Relaxed surfaces of LiTaZr3N6 (Ia-3)

Miller indices refer to the conventional cell with roughly a = 10.1 Å. A slab's termination, or an adsorbate's site, needn't be the most stable one. Unless it was free, the lattice is the bulk crystal's, which may come from another functional.

A (110) slab (8 Li, 48 N, 8 Ta and 24 Zr atoms), relaxed in r2SCAN with the first 37 atoms held:
88
Lattice="8.7906 0 0 -2.9302 8.2879 0 0 0 28.2188" pbc="T T F"
Ta 1.465 2.072 11.427
Li 5.86 2.072 11.427
N 6.515 5.86 11.367
Li 0 6.216 11.427
Ta 4.395 6.216 11.427
N 2.275 6.571 11.487
N 8.136 1.842 11.704
Zr -1.204 3.959 11.747
N 2.053 0.031 11.764
Zr 1.727 4.995 12.901
N 4.983 7.529 13.025
N 4.983 0.728 13.079
N 3.905 4.938 13.085
Zr 4.134 2.738 13.221
Zr -1.727 6.882 13.221
N 1.955 2.869 13.363
N 6.284 3.256 13.357
N -0.423 5.136 13.417
Zr 7.064 1.221 13.541
N 1.955 6.212 14.738
Zr 4.134 6.401 14.695
N -0.655 8.162 14.678
Li 0 0 15.015
Ta 4.395 0 15.015
N -0.423 2.264 14.955
Ta -1.465 4.144 15.015
Li 2.93 4.144 15.015
N 6.284 6.024 15.075
Zr 1.727 1.887 15.336
N 3.905 2.075 15.293
N 6.515 0.126 15.353
Zr -1.204 7.067 16.49
N 6.284 3.152 16.614
N -0.423 5.032 16.674
N 3.905 5.419 16.668
Zr 7.587 1.406 16.81
Zr 1.727 5.55 16.81
Li 6.815 0.804 6.731
Li 2.27 5.31 6.697
N 2.95 7.089 7.31
N 7.947 2.261 7.544
N 5.132 3.979 7.46
N 3.328 1.3 7.552
Zr 1.353 2.132 7.696
N 2.045 3.927 8.066
Ta 6.894 3.991 8.09
Zr 4.662 6.058 8.223
Ta 1.513 8.154 8.216
N -1.968 5.974 8.251
Zr 4.178 2.895 9.032
N 0.497 7.028 9.439
N 5.334 0.93 9.529
N 1.006 1.308 9.52
Zr 7.663 1.353 9.625
Zr 1.813 5.297 9.684
N 6.526 3.3 9.83
N 3.934 4.983 9.837
N 4.905 7.525 9.795
Zr -1.754 7.349 9.857
N 0.844 4.11 11.015
N 3.501 2.31 11.073
Zr 4.096 0.185 11.268
N 2.001 3.425 16.728
N 0.789 0.71 16.89
N 0.9 7.625 16.914
Zr 4.104 3.3 17.13
Zr 7.12 4.351 18.272
N 6.488 6.439 18.314
N 3.871 8.174 18.315
N 3.45 1.757 18.609
Li 0.04 6.308 18.587
N -0.736 2.374 18.73
Ta 4.359 6.248 18.688
Li 5.993 2.223 18.773
Ta 1.301 2.039 18.913
N 2.219 5.963 18.879
N 4.986 4.091 19.018
Zr 1.645 8.204 19.093
N -0.698 4.966 20.041
N 0.907 0.646 20.095
Zr 7.523 0.668 20.099
Zr 4.007 2.809 20.265
N 1.943 3.307 20.307
Zr -1.781 6.866 20.294
N 5.53 1.331 20.445
N 0.417 7.32 20.435
N 4.871 6.838 20.509
Zr 1.175 5.3 20.552

A (100) slab (12 Li, 72 N, 12 Ta and 36 Zr atoms), relaxed in r2SCAN with the first 80 atoms held:
132
Lattice="10.1505 0 0 0 10.1505 0 0 0 32.6476" pbc="T T F"
N 1.211 1.126 12.182
N 8.94 3.949 12.182
N 3.864 6.201 12.182
N 6.286 9.025 12.182
N 3.949 1.604 12.575
N 6.201 3.471 12.575
N 1.126 6.679 12.575
N 9.025 8.547 12.575
N 8.547 1.211 12.66
N 1.604 3.864 12.66
N 6.679 6.286 12.66
N 3.471 8.94 12.66
Zr 0 2.538 13.333
Zr 5.075 7.613 13.333
Li 0 0 13.786
Li 5.075 0 13.786
Zr 2.538 0.453 13.786
Zr 7.613 4.622 13.786
Li 0 5.075 13.786
Li 5.075 5.075 13.786
Zr 2.538 5.528 13.786
Zr 7.613 9.698 13.786
Zr 5.075 2.538 14.239
Zr 0 7.613 14.239
N 6.679 1.211 14.912
N 3.471 3.864 14.912
N 8.547 6.286 14.912
N 1.604 8.94 14.912
N 1.126 1.604 14.997
N 9.025 3.471 14.997
N 3.949 6.679 14.997
N 6.201 8.547 14.997
N 3.864 1.126 15.39
N 6.286 3.949 15.39
N 1.211 6.201 15.39
N 8.94 9.025 15.39
Zr 0.453 0 16.324
Zr 5.528 0 16.324
Ta 2.538 2.538 16.324
Ta 7.613 2.538 16.324
Zr 4.622 5.075 16.324
Zr 9.698 5.075 16.324
Ta 2.538 7.613 16.324
Ta 7.613 7.613 16.324
N 8.94 1.126 17.258
N 1.211 3.949 17.258
N 6.286 6.201 17.258
N 3.864 9.025 17.258
N 1.604 1.211 17.735
N 6.201 1.604 17.651
N 3.949 3.471 17.651
N 8.547 3.864 17.735
N 3.471 6.286 17.735
N 9.025 6.679 17.651
N 1.126 8.547 17.651
N 6.679 8.94 17.735
Zr 0 2.538 18.409
Zr 5.075 7.613 18.409
Li 0 0 18.861
Li 5.075 0 18.861
Zr 7.613 0.453 18.861
Zr 2.538 4.622 18.861
Li 0 5.075 18.861
Li 5.075 5.075 18.861
Zr 7.613 5.528 18.861
Zr 2.538 9.698 18.861
Zr 5.075 2.538 19.314
Zr 0 7.613 19.314
N 3.471 1.211 19.987
N 6.679 3.864 19.987
N 1.604 6.286 19.987
N 8.547 8.94 19.987
N 9.025 1.604 20.072
N 1.126 3.471 20.072
N 6.201 6.679 20.072
N 3.949 8.547 20.072
N 6.286 1.126 20.465
N 3.864 3.949 20.465
N 8.94 6.201 20.465
N 1.211 9.025 20.465
N 5.683 0.787 7.973
N 0.608 9.364 7.973
Li 10.072 1.057 8.146
Li 4.996 9.094 8.146
Zr 7.372 0.429 9.069
Zr 2.296 9.722 9.069
Zr 5.015 2.304 9.245
Zr 10.09 7.846 9.245
N 8.916 1.636 9.788
N 6.631 3.797 9.846
N 1.556 6.353 9.846
N 3.841 8.515 9.788
N 3.15 1.258 9.887
N 8.226 8.892 9.887
N 3.851 3.775 10.501
N 8.926 6.376 10.501
N 6.21 1.249 10.599
N 1.135 8.902 10.599
Ta 7.628 2.723 11.138
Ta 2.553 7.428 11.138
Zr 9.682 0.195 11.198
Zr 5.446 4.848 11.174
Zr 0.371 5.302 11.174
Zr 4.607 9.955 11.198
Ta 2.726 2.521 11.453
Ta 7.801 7.63 11.453
Ta 7.801 2.521 21.195
Ta 2.726 7.63 21.195
Zr 4.607 0.195 21.449
Zr 9.682 9.955 21.449
Ta 2.553 2.723 21.509
Zr 0.371 4.848 21.474
Zr 5.446 5.302 21.474
Ta 7.628 7.428 21.509
N 1.135 1.249 22.049
N 6.21 8.902 22.049
N 8.926 3.775 22.147
N 3.851 6.376 22.147
N 8.226 1.258 22.76
N 1.556 3.797 22.802
N 6.631 6.353 22.802
N 3.15 8.892 22.76
N 3.841 1.636 22.86
N 8.916 8.515 22.86
Zr 10.09 2.304 23.403
Zr 5.015 7.846 23.403
Zr 2.296 0.429 23.579
Zr 7.372 9.722 23.579
Li 4.996 1.057 24.501
Li 10.072 9.094 24.501
N 0.608 0.787 24.674
N 5.683 9.364 24.674

A (211) slab (12 Li, 72 N, 12 Ta and 36 Zr atoms), relaxed in r2SCAN with the first 50 atoms held:
132
Lattice="8.7906 0 0 0 14.355 0 0 0 27.5922" pbc="T T F"
N 7.914 5.525 11.644
N 3.807 1.598 11.675
N 3.905 12.697 11.71
N 8.367 9.108 11.804
Zr 1.727 12.881 11.767
N 8.367 12.365 11.908
Zr 1.204 5.063 12.137
N 3.905 9.114 12.191
Zr 1.727 1.794 12.322
Zr 1.727 8.972 12.322
N 6.515 0.06 12.633
Zr 4.657 3.269 12.803
N 2.275 6.9 12.758
N 6.284 10.706 12.797
Li 0 0 12.988
Ta 4.395 0 12.988
N 6.835 3.311 12.992
Li 0 7.178 12.988
Ta 4.395 7.178 12.988
N 1.955 11.044 12.985
N 2.507 3.649 13.18
N 6.515 7.455 13.218
Zr 4.134 11.087 13.173
N 2.275 14.295 13.344
Zr 7.064 5.383 13.654
Zr 7.064 12.561 13.654
N 4.885 5.241 13.785
Zr 7.587 9.292 13.839
N 0.423 1.99 14.068
Zr 7.064 1.474 14.209
N 0.423 5.247 14.172
N 4.885 1.659 14.266
N 0.877 8.83 14.332
N 4.983 12.757 14.301
Zr 1.727 6.857 14.875
N 8.136 11.104 14.934
N 3.807 7.515 15.029
Ta 1.465 3.589 15.06
Li 5.86 3.589 15.06
Ta 1.465 10.766 15.06
Li 5.86 10.766 15.06
N 7.914 14.017 15.091
Zr 1.204 0.32 15.245
N 3.585 10.428 15.186
N 6.737 8.776 15.819
N 2.053 12.703 15.788
N 2.507 1.93 15.948
N 6.835 5.519 15.854
Zr 4.657 5.703 15.911
N 2.507 5.187 16.052
Li 4.396 7.019 6.902
Li 4.288 14.314 7.1
N 5.346 12.797 7.442
N 1.002 5.538 7.622
N 0.811 8.738 7.573
N 5.706 5.892 7.665
Zr 7.677 5.589 7.976
Zr 7.137 12.354 8.143
Zr 7.792 1.754 8.261
N 0.947 1.853 8.331
Zr 7.713 8.866 8.26
N 3.477 7.318 8.494
N 8.273 14.003 8.537
Zr 1.658 10.289 8.718
N 3.466 0.329 8.831
Ta 1.55 7.019 8.791
N 3.467 3.513 8.907
N 7.777 3.84 8.908
Zr 1.371 3.888 8.958
N 3.767 10.555 8.983
Ta 1.472 0.046 9.145
N 8.294 10.682 9.05
Zr 4.406 5.488 9.237
Zr 4.241 12.577 9.241
N 8.173 7.151 9.294
N 1.917 12.455 9.654
Zr 4.538 1.978 9.755
Zr 4.112 8.69 9.972
N 6.253 9.208 10.022
N 6.302 12.402 10.002
N 6.758 1.621 10.054
N 2.058 5.577 10.176
N 1.915 8.928 10.189
Zr 7.443 13.991 10.727
Li 3.179 3.995 10.848
Li 3.012 10.885 10.82
N 5.261 3.908 10.854
N 0.835 0.348 10.958
Ta 7.325 3.618 10.969
N 4.905 6.787 11.01
Zr 6.924 7.438 11.046
Ta 7.32 10.608 10.954
N 0.611 3.231 11.099
Zr 4.103 12.365 16.113
Zr 4.696 1.57 16.322
N 6.791 1.977 16.314
Zr 4.708 8.892 16.309
N 0.638 7.246 16.771
N 0.392 3.559 16.907
N 4.833 3.695 16.953
Zr 7.644 10.47 17.008
N 5.28 13.975 16.958
N 1.015 10.422 17.066
Li 2.926 7.13 17.154
Ta 7.397 7.087 17.188
N 5.384 10.933 17.326
Ta 7.476 14.315 17.357
Zr 7.029 3.914 17.48
N 5.126 7.1 17.607
N 0.763 0.288 17.658
N 7.931 12.424 17.694
Zr 1.221 12.454 17.695
Zr 1.651 2.2 17.794
Zr 1.233 5.332 17.953
N 3.283 9.164 18.018
Zr 1.086 8.592 18.233
N 7.943 5.676 18.44
N 7.839 8.776 18.448
N 3.768 1.423 18.666
Ta 4.284 3.354 18.787
Ta 4.174 10.682 18.813
N 3.153 12.473 18.858
Zr 4.943 14.085 18.923
N 2.41 3.913 18.976
N 6.8 0.296 19.103
N 2.229 6.991 19.123
Zr 4.115 7.728 19.319
Li 2.268 14.35 19.299
N 6.011 3.814 19.428
Li 6.771 9.38 19.895
Li 7.221 5.054 20.079
N 4.89 9.535 20.156

A (321) slab (16 Li, 96 N, 16 Ta and 48 Zr atoms), relaxed in r2SCAN with the first 66 atoms held:
176
Lattice="8.7906 0 0 -2.9302 21.9277 0 0 0 26.4805" pbc="T T F"
N 3.353 16.031 11.108
N 4.983 4.753 11.275
N 6.284 10.411 11.427
N -0.975 16.328 11.357
Zr 7.064 5.37 11.55
Zr 1.204 16.334 11.55
N 3.585 19.704 11.648
N 7.914 3.33 11.71
Zr -1.204 21.466 11.671
Zr 4.657 14.446 11.865
Li 2.93 8.614 11.986
Ta 7.326 8.614 11.986
Ta 1.465 19.578 11.986
Li 5.86 19.578 11.986
Zr 1.204 2.783 12.107
N 6.737 13.899 12.262
Zr 4.134 17.69 12.301
N -0.655 19.452 12.324
Zr 4.657 0.895 12.422
Zr -1.204 11.859 12.422
N -0.423 6.818 12.545
N 6.835 0.901 12.615
N 0.877 12.476 12.698
N 2.507 1.197 12.864
N 3.905 6.751 12.926
Zr 1.727 6.587 13.027
N 2.053 17.76 12.973
N 2.275 4.469 13.064
N 3.905 10.36 13.13
Zr 1.727 10.53 13.221
Li 0 4.699 13.343
Ta 4.395 4.699 13.343
N -0.423 9.997 13.263
Ta -1.465 15.663 13.343
Li 2.93 15.663 13.343
N 5.205 16.018 13.283
N 0.655 15.307 13.402
N -2.507 21.329 13.423
Zr 4.134 20.795 13.464
N 6.515 4.928 13.621
N 1.955 20.965 13.555
Zr 7.064 2.811 13.658
N 3.807 13.565 13.712
N 4.885 2.647 13.759
N 6.284 8.2 13.821
N 4.983 18.849 13.987
N 0.423 2.58 14.14
N 1.955 8.496 14.07
Zr 4.134 8.502 14.263
Zr -1.727 19.466 14.263
N 6.515 11.873 14.361
Zr 1.727 13.635 14.384
N -0.877 17.427 14.423
Zr 7.587 6.614 14.578
Ta 1.465 0.783 14.699
Li 5.86 0.783 14.699
Li 0 11.747 14.699
Ta 4.395 11.747 14.699
Zr 1.204 16.879 14.82
N 0.877 6.067 14.975
Zr 7.064 9.859 15.014
N 2.275 11.621 15.037
Zr 1.727 4.028 15.135
Zr 4.657 14.992 15.135
N -1.955 14.998 15.328
N -0.423 20.914 15.258
Li 1.735 7.815 6.806
Li 4.591 18.415 6.943
Li 4.644 5.908 7.442
N 2.909 9.063 7.545
N 5.442 19.976 7.544
Zr 7.884 0.281 7.666
N 1.031 4.106 7.761
N 5.732 4.405 7.795
N 1.069 0.273 7.869
Zr 7.696 4.074 8.114
N 6.406 8.79 8.105
N 0.653 20.493 8.101
Ta -1.509 20.296 8.226
N 0.781 7.193 8.302
Ta 4.541 9.41 8.371
N 3.438 17.768 8.393
N -0.838 18.209 8.39
Zr 1.147 18.604 8.406
Li 1.291 14.456 8.537
N 3.48 1.9 8.627
N 2.031 12.747 8.638
N 7.817 2.122 8.659
Zr 1.415 2.253 8.774
Zr 3.977 13.027 8.841
N 3.499 5.706 8.941
N 5.081 11.291 8.896
Zr 7.644 7.365 9.042
Zr 4.545 0.233 9.194
Zr 4.466 3.8 9.248
Ta 1.538 5.348 9.187
N 3.715 21.561 9.182
Zr 1.761 8.604 9.522
Zr 7.184 10.43 9.484
N 5.442 14.726 9.486
Ta 4.416 16.505 9.548
Zr 4.496 19.678 9.488
N -0.649 5.318 9.675
N 3.966 8.877 10.127
N -2.184 20.159 10.052
N -0.371 8.976 10.187
N -0.713 12.274 10.184
N 2.025 3.669 10.285
Li 5.984 12.514 10.309
Zr -1.185 14.524 10.392
N 0.866 14.554 10.384
N 1.048 18.254 10.436
Ta 1.354 12.48 10.49
N 5.406 17.772 10.522
Zr -1.13 18.24 10.489
N 5.295 1.851 10.585
Li 3.282 2.145 10.657
N 0.567 1.138 10.76
Ta 7.362 1.665 10.789
Zr 4.194 6.647 10.752
N 3.701 12.83 10.824
N 2.032 7.077 10.885
N 6.288 7.32 10.85
N 1.958 10.571 11.002
N 0.9 21.308 10.98
Zr 4.11 10.74 11.11
N 3.838 4.665 15.401
N 2.469 15.268 15.623
N 3.928 20.817 15.623
N 6.84 2.322 15.735
N 4.922 10.035 15.741
Zr 1.718 20.739 15.828
N 2.495 2.087 15.902
N 0.319 13.541 15.933
N 2.239 18.445 15.872
Zr 4.623 2.668 15.98
N -0.677 8.247 16.004
N 3.619 7.524 16.1
Li 5.683 7.473 16.083
Ta 1.303 7.928 16.132
Zr 6.95 12.922 16.073
N 4.873 13.052 16.239
N 4.91 16.81 16.225
Ta 4.314 18.803 16.232
Zr -1.849 16.842 16.312
Li -0.048 18.634 16.273
N -2.182 19.02 16.433
N 6.74 5.753 16.465
N -0.734 11.191 16.529
N 0.476 0.421 16.55
N 4.959 0.599 16.641
Zr 7.084 0.754 16.957
N 0.568 3.97 16.989
Zr 1.268 11.523 16.993
Ta 1.246 14.729 17.077
N 0.322 16.582 17.147
Zr -1.261 20.667 17.119
N 2 9.597 17.186
Zr 4.403 5.61 17.306
Zr 4.043 9.01 17.368
Zr 1.096 2.133 17.621
Ta 7.272 3.923 17.625
N 5.318 3.68 17.702
N 0.602 19.882 17.672
N 0.941 7.048 17.829
Li 3.827 13.239 17.841
Zr 7.426 7.036 17.873
Zr 1.845 18.311 17.896
N 3.746 18.901 18.037
N 5.436 7.648 18.125
N 1.964 13.298 18.127
N 7.956 2.099 18.365
Zr 1.131 5.287 18.595
N 3.114 4.936 18.762
N 7.789 5.21 18.98
Li 4.416 3.712 19.344
